Relaxed surfaces of HgAs2 (I4122)

Miller indices refer to the conventional cell with roughly a = 8.1 Å, c = 4.7 Å. A slab's termination, or an adsorbate's site, needn't be the most stable one. Unless it was free, the lattice is the bulk crystal's, which may come from another functional.

A (110) slab (24 As and 12 Hg atoms), relaxed in r2SCAN with the first 14 atoms held:
36
Lattice="6.1863 0 0 2.4569 8.8531 0 0 0 31.2433" pbc="T T F"
Hg 5.254 2.213 12.771
Hg 3.389 6.64 12.771
As 0.744 0.965 14.561
As 3.577 3.461 14.561
As 5.066 5.392 14.561
As 7.899 7.888 14.561
Hg 3.093 0 15.622
Hg 1.228 4.427 15.622
As 6.465 2.072 16.682
As 4.043 2.355 16.682
As 4.6 6.498 16.682
As 2.179 6.781 16.682
Hg 0 0 18.472
Hg 4.322 4.427 18.472
Hg -0.001 -0.001 7.757
As 5.909 3.32 8.811
As 2.731 5.536 8.815
As 4.369 1.427 8.9
As 4.273 7.427 8.903
Hg 1.895 2.298 9.932
Hg 6.746 6.557 9.942
As 4.96 0.168 10.953
As 5.533 4.305 11.012
As 3.108 4.546 11.013
As 3.682 8.69 10.954
As 4.531 1.209 20.268
As 5.98 3.221 20.269
As 2.695 5.614 20.33
As 4.087 7.663 20.328
Hg 2.162 2.214 20.453
Hg 6.485 6.641 21.816
As 1.047 0.108 22.387
As 3.279 4.319 22.391
As 4.789 0.233 22.476
As 5.724 4.196 22.477
Hg 3.391 6.641 23.455

A (110) slab (12 As and 6 Hg atoms), relaxed in r2SCAN with the first 6 atoms held:
18
Lattice="4.8033 0 0 2.4016 5.7011 0 0 0 29.4535" pbc="T T F"
As 4.203 1.061 12.771
As 3.002 4.64 12.771
Hg 1.201 2.851 13.832
As 3.002 1.061 14.892
As 4.203 4.64 14.892
Hg 0 0 16.682
As 1.761 1.041 7.06
As 5.444 4.66 7.06
Hg 3.602 2.851 7.605
As 0.598 1.07 9.198
As 6.607 4.631 9.198
Hg 2.402 0 10.894
As 1.758 1.043 18.589
As 5.447 4.658 18.589
Hg 3.602 2.851 19.247
As 0.481 1.131 20.67
As 6.724 4.57 20.67
Hg 2.402 0 22.206

A (211) slab (20 As and 10 Hg atoms), relaxed in r2SCAN with the first 8 atoms held:
30
Lattice="6.1863 0 0 -2.7971 8.7516 0 0 0 27.1079" pbc="T T F"
Hg 1.228 5.215 11.387
As 1.713 8.533 12.837
Hg 4.322 3.358 13.55
As -1.586 6.096 13.541
As 2.179 6.311 13.726
As -0.188 1.245 14.095
Hg -0.636 8.574 14.271
As 2.645 3.139 15.721
As 5.395 1.619 6.956
As -1.008 7.925 6.99
Hg -0.444 5.587 7.93
Hg 3.148 2.202 8.144
As 3.186 8.254 8.101
As 0.609 3.155 8.241
As 3.509 5.131 9.923
As 0.18 2.754 10.629
As 3.946 2.915 10.849
Hg 0.252 0.101 10.851
As -1.169 6.582 11.186
As 5.492 0.672 16.395
Hg 2.828 6.732 16.54
As 3.073 0.893 16.584
As 4.142 4.501 17.071
Hg 0.417 2.884 17.529
As 0.833 6.534 18.651
Hg 4.154 1.467 19.448
As 3.568 4.052 19.424
Hg -1.65 7.234 19.36
As 1.126 4.252 19.631
As 2.152 7.848 20.276

A (411) slab (24 As and 12 Hg atoms), relaxed in r2SCAN with the first 14 atoms held:
36
Lattice="9.1877 0 0 -0.229 9.3821 0 0 0 24.4434" pbc="T T F"
Hg 0.827 7.564 10.129
As 4.292 6.554 10.692
As 3.954 0.966 10.924
As 9 1.42 11.271
As 6.55 7.284 11.25
Hg 7.304 4.648 11.487
Hg 6.477 0.549 11.94
As 0.525 8.921 12.503
As 0.187 3.333 12.735
As 3.012 0.269 13.061
As 5.234 3.787 13.083
Hg 3.538 7.015 13.298
Hg 2.71 2.916 13.751
As 6.175 1.906 14.315
As 5.325 2.52 6.997
As 2.25 4.869 7.075
As 3.082 2.579 7.471
As 7.125 6.015 7.583
Hg 4.601 5.631 7.859
Hg 5.929 0.295 8.15
As 7.925 4.129 8.902
As 7.468 7.919 9.073
As 1.079 4.897 9.263
As 3.355 8.439 9.44
Hg 2.033 2.559 10.063
As 5.44 5.704 14.629
Hg 8.023 5.82 14.726
As 8.407 2.716 14.914
As 1.358 6.329 14.872
Hg 0.269 0.397 15.351
As 2.18 4.343 16.07
Hg 3.34 9.125 16.376
As 5.877 0.815 16.535
As 1.136 7.912 16.738
As 4.234 5.425 16.813
Hg 5.086 3.101 17.161

A (321) slab (24 As and 12 Hg atoms), relaxed in r2SCAN with the first 14 atoms held:
36
Lattice="6.1863 0 0 1.5245 12.4486 0 0 0 26.1679" pbc="T T F"
Hg 0 0 10.989
As 1.713 8.803 11.124
As 3.201 10.519 12.008
As 4.6 6.596 12.374
As 2.179 6.848 12.503
Hg 5.55 9.176 12.509
Hg 4.322 3.935 13.016
As 4.51 0.29 13.152
As 5.998 2.006 14.036
As 2.735 10.531 14.401
Hg 2.161 0.662 14.537
As 6.5 10.783 14.531
Hg 2.457 7.87 15.043
As 2.645 4.225 15.179
As 5.217 0.588 7.028
As 3.079 10.68 7.535
As 0.42 2.426 7.845
Hg 2.841 1.352 7.86
As 7.288 11.193 8.58
As 3.523 4.743 9.028
Hg 3.803 8.715 9.039
Hg 1.237 5.5 9.977
As 4.956 6.508 9.961
As 6.304 2.551 10.267
As 3.872 2.864 10.544
As 4.043 6.005 16.202
As 5.585 2.084 16.436
As 3.147 2.203 16.559
Hg 6.556 4.758 16.746
Hg 7.606 12.032 17.087
As 6.945 8.439 17.192
Hg 4.47 9.29 17.635
As 2.128 10.004 18.521
Hg 3.279 3.815 18.585
As 3.419 6.364 18.61
As 0.973 6.484 18.679
